Relaxed structures from a DFT study of gaseous SiH2(OSiH3); name: dihydrido(siloxo)silicon

They can include metastable forms and fragments. An ion may have rearranged or come apart. Learned potentials proposed many of the starting structures.

The neutral form of SiH2(OSiH3) (5 H, 1 O and 2 Si atoms, doublet), relaxed in ωB97X-D3(BJ):
8
pbc="F F F"
Si -1.178 -0.445 1.265
H -1.252 0.962 1.761
H -0.918 -1.38 2.393
Si 0.68 0.19 -1.112
O 0.059 -0.587 0.196
H -0.056 -0.213 -2.333
H 0.558 1.658 -0.93
H 2.106 -0.185 -1.239

The cation of SiH2(OSiH3) (5 H, 1 O and 2 Si atoms, charge +1, singlet), relaxed in ωB97X-D3(BJ):
8
pbc="F F F"
Si -0.862 -0.351 1.525
H -1.564 0.758 2.178
H -0.855 -1.706 2.085
Si 0.716 0.289 -1.264
O -0.107 -0.088 0.208
H -0.036 -0.449 -2.29
H 0.623 1.75 -1.392
H 2.084 -0.204 -1.049

The anion of SiH2(OSiH3) (5 H, 1 O and 2 Si atoms, charge -1, singlet), relaxed in ωB97X-D3(BJ):
8
pbc="F F F"
Si 1.016 -1.633 0.415
H -0.244 -1.863 1.289
H 1.48 -0.441 1.3
Si -0.435 0.765 -0.583
O 0.245 -0.666 -0.858
H -1.093 1.26 -1.84
H 0.533 1.833 -0.188
H -1.502 0.746 0.464
